Relaxed structures from a DFT study of these cases:
- S in place of one Ni atom in the top plane of the ferromagnetic Ni(100) surface
- S in place of one Ni atom 1.7 Å below the ferromagnetic Ni(100) surface
- S in place of one Ni atom 3.4 Å below the ferromagnetic Ni(100) surface
- S in place of one Ni atom 5.2 Å below the ferromagnetic Ni(100) surface

They can include metastable forms, forms that only their symmetry keeps from distorting, and reference structures, such as a clean host or a free molecule. Many lattices were held, and may come from another functional. Learned potentials proposed many of the starting structures, and made any amorphous part.

A slab (62 Ni and 1 S atoms, net moment 37.8 μB), relaxed in rev-vdW-DF2 with the first 18 atoms held:
63
Lattice="7.4071 0 0 0 7.4071 0 0 0 24" pbc="T T F"
Ni 0 0 5.5
Ni 2.469 0 5.5
Ni 4.938 0 5.5
Ni 0 2.469 5.5
Ni 2.469 2.469 5.5
Ni 4.938 2.469 5.5
Ni 0 4.938 5.5
Ni 2.469 4.938 5.5
Ni 4.938 4.938 5.5
Ni 1.234 1.234 7.246
Ni 3.704 1.234 7.246
Ni 6.173 1.234 7.246
Ni 1.234 3.704 7.246
Ni 3.704 3.704 7.246
Ni 6.173 3.704 7.246
Ni 1.234 6.173 7.246
Ni 3.704 6.173 7.246
Ni 6.173 6.173 7.246
Ni 0 0 8.999
Ni 4.939 0 8.999
Ni 0.001 2.47 9.001
Ni 2.469 2.469 9
Ni 4.939 2.469 8.999
Ni 0 4.938 9.001
Ni 2.468 4.937 9.001
Ni 4.938 4.938 8.999
Ni 2.469 7.406 8.999
Ni 1.235 1.233 10.747
Ni 3.704 1.234 10.747
Ni 6.173 1.234 10.748
Ni 3.705 3.703 10.747
Ni 6.169 3.702 10.748
Ni 1.236 6.176 10.748
Ni 3.704 6.172 10.748
Ni 6.169 6.176 10.749
Ni 1.236 3.702 10.757
Ni 0.001 0 12.502
Ni 2.475 0.001 12.501
Ni 2.475 2.463 12.497
Ni 4.938 2.463 12.501
Ni 7.404 2.468 12.496
Ni 2.47 4.941 12.496
Ni 4.938 4.938 12.502
Ni 7.399 4.946 12.478
Ni 4.939 7.406 12.505
Ni 1.24 1.238 14.248
Ni 3.721 1.217 14.249
Ni 1.234 3.704 14.225
Ni 3.701 3.698 14.248
Ni 6.169 3.698 14.242
Ni 1.24 6.176 14.242
Ni 6.161 1.217 14.262
Ni 3.721 6.184 14.262
Ni 6.155 6.189 14.267
Ni 7.399 2.475 15.915
Ni 0.003 4.935 15.911
Ni 2.463 4.946 15.915
Ni 4.945 4.921 15.911
Ni 0.016 7.401 15.911
Ni 4.965 2.447 15.986
Ni 2.422 2.517 15.998
Ni 2.49 7.38 15.987
S 3.672 1.266 17.204

A slab (62 Ni and 1 S atoms, net moment 37.6 μB), relaxed in rev-vdW-DF2 with the first 18 atoms held:
63
Lattice="7.4071 0 0 0 7.4071 0 0 0 24" pbc="T T F"
Ni 0 0 5.5
Ni 2.469 0 5.5
Ni 4.938 0 5.5
Ni 0 2.469 5.5
Ni 2.469 2.469 5.5
Ni 4.938 2.469 5.5
Ni 0 4.938 5.5
Ni 2.469 4.938 5.5
Ni 4.938 4.938 5.5
Ni 1.234 1.234 7.246
Ni 3.704 1.234 7.246
Ni 6.173 1.234 7.246
Ni 1.234 3.704 7.246
Ni 3.704 3.704 7.246
Ni 6.173 3.704 7.246
Ni 1.234 6.173 7.246
Ni 3.704 6.173 7.246
Ni 6.173 6.173 7.246
Ni 0 0 9
Ni 2.468 0 9
Ni 4.938 0 8.999
Ni 0.001 2.469 9
Ni 2.468 2.47 9
Ni 4.938 2.47 9
Ni 0.001 4.937 9
Ni 2.468 4.937 9
Ni 4.938 4.938 9
Ni 1.234 1.234 10.749
Ni 3.701 1.237 10.747
Ni 6.173 1.237 10.747
Ni 3.705 3.704 10.749
Ni 6.175 3.704 10.749
Ni 1.235 6.171 10.749
Ni 3.702 6.172 10.747
Ni 6.174 6.171 10.747
Ni 1.236 3.702 10.757
Ni 0.002 -0.001 12.495
Ni 2.465 0 12.497
Ni 4.936 0.003 12.481
Ni 2.474 2.465 12.502
Ni 4.939 2.473 12.496
Ni 7.405 2.464 12.502
Ni 2.474 4.941 12.502
Ni 4.939 4.936 12.495
Ni 7.406 4.94 12.502
Ni 1.237 3.702 14.233
Ni 6.174 6.171 14.244
Ni 1.234 1.224 14.259
Ni 3.703 1.236 14.255
Ni 6.17 1.236 14.252
Ni 3.715 3.706 14.259
Ni 6.166 3.704 14.26
Ni 1.234 6.18 14.259
Ni 3.702 6.176 14.251
Ni 0.021 2.486 15.946
Ni 2.451 2.488 15.945
Ni 0.02 4.918 15.946
Ni 2.452 4.918 15.946
S 4.962 7.383 15.924
Ni 2.469 -0.001 15.98
Ni 4.94 2.471 15.98
Ni 4.941 4.951 15.98
Ni 7.397 7.404 15.98

A slab (62 Ni and 1 S atoms, net moment 36.7 μB), relaxed in rev-vdW-DF2 with the first 18 atoms held:
63
Lattice="7.4071 0 0 0 7.4071 0 0 0 24" pbc="T T F"
Ni 0 0 5.5
Ni 2.469 0 5.5
Ni 4.938 0 5.5
Ni 0 2.469 5.5
Ni 2.469 2.469 5.5
Ni 4.938 2.469 5.5
Ni 0 4.938 5.5
Ni 2.469 4.938 5.5
Ni 4.938 4.938 5.5
Ni 1.234 1.234 7.246
Ni 3.704 1.234 7.246
Ni 6.173 1.234 7.246
Ni 1.234 3.704 7.246
Ni 3.704 3.704 7.246
Ni 6.173 3.704 7.246
Ni 1.234 6.173 7.246
Ni 3.704 6.173 7.246
Ni 6.173 6.173 7.246
Ni 0.001 0 8.999
Ni 4.939 -0.001 8.996
Ni 0 2.47 9
Ni 2.468 2.47 9.009
Ni 4.939 2.47 8.995
Ni 0.001 4.938 9.001
Ni 2.468 4.938 9
Ni 4.938 4.937 8.999
Ni 2.468 7.406 8.995
Ni 1.234 1.234 10.75
Ni 3.704 1.234 10.74
Ni 6.17 1.233 10.744
Ni 3.704 3.705 10.75
Ni 3.705 6.175 10.743
Ni 6.175 6.17 10.749
Ni 1.233 3.706 10.758
Ni 6.17 3.7 10.752
Ni 1.238 6.175 10.752
Ni 2.486 0.007 12.501
Ni 2.468 2.47 12.485
Ni 4.932 2.452 12.5
Ni 7.389 2.455 12.498
Ni 4.947 4.942 12.487
Ni 2.484 4.956 12.498
Ni 7.395 4.951 12.493
Ni 4.945 7.401 12.478
Ni 7.403 7.399 12.488
Ni 1.222 1.247 14.236
Ni 1.224 3.715 14.206
Ni 3.691 3.716 14.237
Ni 6.153 3.695 14.191
Ni 1.243 6.192 14.191
Ni 6.149 1.141 14.276
Ni 3.692 1.247 14.256
Ni 3.799 6.197 14.277
S 5.876 6.464 15.39
Ni 7.352 4.992 15.844
Ni 0.013 2.569 15.915
Ni 4.992 2.556 15.934
Ni 2.367 4.926 15.915
Ni 2.382 7.356 15.934
Ni 2.499 2.441 15.958
Ni 0.097 0.197 16.103
Ni 4.737 4.839 16.108
Ni 4.588 0.352 16.37

A slab (62 Ni and 1 S atoms, net moment 37.3 μB), relaxed in rev-vdW-DF2 with the first 18 atoms held:
63
Lattice="7.4071 0 0 0 7.4071 0 0 0 24" pbc="T T F"
Ni 0 0 5.5
Ni 2.469 0 5.5
Ni 4.938 0 5.5
Ni 0 2.469 5.5
Ni 2.469 2.469 5.5
Ni 4.938 2.469 5.5
Ni 0 4.938 5.5
Ni 2.469 4.938 5.5
Ni 4.938 4.938 5.5
Ni 1.234 1.234 7.246
Ni 3.704 1.234 7.246
Ni 6.173 1.234 7.246
Ni 1.234 3.704 7.246
Ni 3.704 3.704 7.246
Ni 6.173 3.704 7.246
Ni 1.234 6.173 7.246
Ni 3.704 6.173 7.246
Ni 6.173 6.173 7.246
Ni 0 0 8.999
Ni 4.938 0 8.999
Ni 2.469 2.469 9.013
Ni 4.939 2.469 8.998
Ni 7.406 2.469 8.998
Ni 0 4.938 8.999
Ni 2.469 4.939 8.998
Ni 4.938 4.938 8.999
Ni 2.469 7.406 8.998
Ni 1.228 1.228 10.748
Ni 3.709 1.229 10.748
Ni 6.172 1.232 10.749
Ni 1.229 3.709 10.748
Ni 3.709 3.709 10.748
Ni 6.172 3.706 10.749
Ni 1.232 6.172 10.749
Ni 3.706 6.172 10.749
Ni 6.172 6.172 10.752
Ni 2.469 2.469 12.463
Ni 4.941 2.469 12.49
Ni 7.404 2.468 12.491
Ni 2.469 4.941 12.49
Ni 4.956 4.956 12.51
Ni 7.389 4.956 12.51
Ni 2.468 7.404 12.491
Ni 4.956 7.389 12.51
Ni 7.388 7.388 12.51
Ni 1.229 1.229 14.22
Ni 3.708 1.229 14.22
Ni 6.172 1.207 14.227
Ni 1.229 3.708 14.22
Ni 3.708 3.708 14.219
Ni 6.172 3.729 14.227
Ni 1.207 6.172 14.227
Ni 3.729 6.172 14.227
Ni 0.012 0.012 15.933
Ni 2.468 0 15.898
Ni 4.923 0.012 15.934
Ni 0 2.468 15.898
Ni 2.468 2.468 15.893
Ni 4.938 2.468 15.898
Ni 0.012 4.924 15.933
Ni 2.468 4.938 15.898
Ni 4.923 4.923 15.933
S 6.171 6.171 17.194

A slab (62 Ni and 1 S atoms, net moment 37.2 μB), relaxed in rev-vdW-DF2 with the first 18 atoms held:
63
Lattice="7.4071 0 0 0 7.4071 0 0 0 24" pbc="T T F"
Ni 0 0 5.5
Ni 2.469 0 5.5
Ni 4.938 0 5.5
Ni 0 2.469 5.5
Ni 2.469 2.469 5.5
Ni 4.938 2.469 5.5
Ni 0 4.938 5.5
Ni 2.469 4.938 5.5
Ni 4.938 4.938 5.5
Ni 1.234 1.234 7.246
Ni 3.704 1.234 7.246
Ni 6.173 1.234 7.246
Ni 1.234 3.704 7.246
Ni 3.704 3.704 7.246
Ni 6.173 3.704 7.246
Ni 1.234 6.173 7.246
Ni 3.704 6.173 7.246
Ni 6.173 6.173 7.246
Ni 0.004 0.003 8.983
Ni 2.472 0.002 9
Ni 4.932 0.001 8.996
Ni 0.003 2.473 9
Ni 2.471 2.471 9.004
Ni 4.938 2.47 9.002
Ni 0.002 4.932 8.997
Ni 2.47 4.937 9.002
Ni 4.934 4.933 8.997
Ni 6.172 1.245 10.744
Ni 1.245 6.173 10.745
Ni 6.157 6.155 10.724
Ni 1.244 1.242 10.754
Ni 3.704 1.236 10.759
Ni 1.237 3.705 10.761
Ni 3.707 3.706 10.756
Ni 6.177 3.701 10.756
Ni 3.7 6.176 10.755
S 7.297 7.329 12.33
Ni 2.477 0.006 12.526
Ni 4.946 0.004 12.52
Ni 0.009 2.472 12.524
Ni 2.478 2.475 12.52
Ni 4.942 2.48 12.519
Ni 0.007 4.949 12.521
Ni 2.481 4.942 12.52
Ni 4.935 4.933 12.518
Ni 3.715 1.238 14.28
Ni 1.257 1.252 14.308
Ni 6.186 1.252 14.301
Ni 1.241 3.712 14.278
Ni 3.713 3.71 14.281
Ni 6.185 3.712 14.279
Ni 1.259 6.18 14.306
Ni 3.717 6.181 14.281
Ni 6.186 6.181 14.298
Ni 0.018 0.013 15.978
Ni 2.495 0.007 15.983
Ni 4.95 0.007 15.976
Ni 0.011 2.488 15.98
Ni 2.486 2.483 15.978
Ni 4.947 2.48 15.974
Ni 0.011 4.943 15.976
Ni 2.487 4.939 15.977
Ni 4.948 4.942 15.974

A slab (62 Ni and 1 S atoms, net moment 37.1 μB), relaxed in rev-vdW-DF2 with the first 18 atoms held:
63
Lattice="7.4071 0 0 0 7.4071 0 0 0 24" pbc="T T F"
Ni 0 0 5.5
Ni 2.469 0 5.5
Ni 4.938 0 5.5
Ni 0 2.469 5.5
Ni 2.469 2.469 5.5
Ni 4.938 2.469 5.5
Ni 0 4.938 5.5
Ni 2.469 4.938 5.5
Ni 4.938 4.938 5.5
Ni 1.234 1.234 7.246
Ni 3.704 1.234 7.246
Ni 6.173 1.234 7.246
Ni 1.234 3.704 7.246
Ni 3.704 3.704 7.246
Ni 6.173 3.704 7.246
Ni 1.234 6.173 7.246
Ni 3.704 6.173 7.246
Ni 6.173 6.173 7.246
Ni 0.005 0.008 9.001
Ni 2.482 0.014 8.994
Ni 0 2.46 8.999
Ni 2.468 2.469 9.003
Ni 4.937 2.468 9
Ni 2.476 4.944 9.003
Ni 4.93 4.938 9
Ni 7.395 4.926 8.992
Ni 4.939 7.406 9.003
Ni 1.241 1.237 10.76
Ni 3.705 1.236 10.76
Ni 6.172 1.237 10.76
Ni 1.229 3.683 10.761
Ni 3.708 3.701 10.761
Ni 6.153 3.683 10.761
S 1.073 5.983 10.788
Ni 3.709 6.179 10.76
Ni 6.159 6.167 10.761
Ni 0.007 0.003 12.519
Ni 2.483 0.015 12.526
Ni 2.467 2.468 12.52
Ni 4.936 2.467 12.523
Ni 7.405 2.456 12.523
Ni 2.472 4.944 12.519
Ni 4.927 4.936 12.523
Ni 7.387 4.918 12.538
Ni 4.939 7.405 12.518
Ni 1.235 1.232 14.281
Ni 3.704 1.234 14.284
Ni 6.174 1.228 14.281
Ni 1.231 3.698 14.282
Ni 3.698 3.704 14.282
Ni 6.166 3.696 14.286
Ni 1.236 6.173 14.289
Ni 3.702 6.172 14.281
Ni 6.168 6.168 14.281
Ni 2.471 0.001 15.974
Ni 2.464 2.468 15.973
Ni 4.933 2.463 15.968
Ni 7.404 2.462 15.973
Ni 2.467 4.936 15.973
Ni 4.933 4.936 15.973
Ni 7.401 4.932 15.971
Ni 4.939 7.402 15.973
Ni 7.405 7.405 15.973
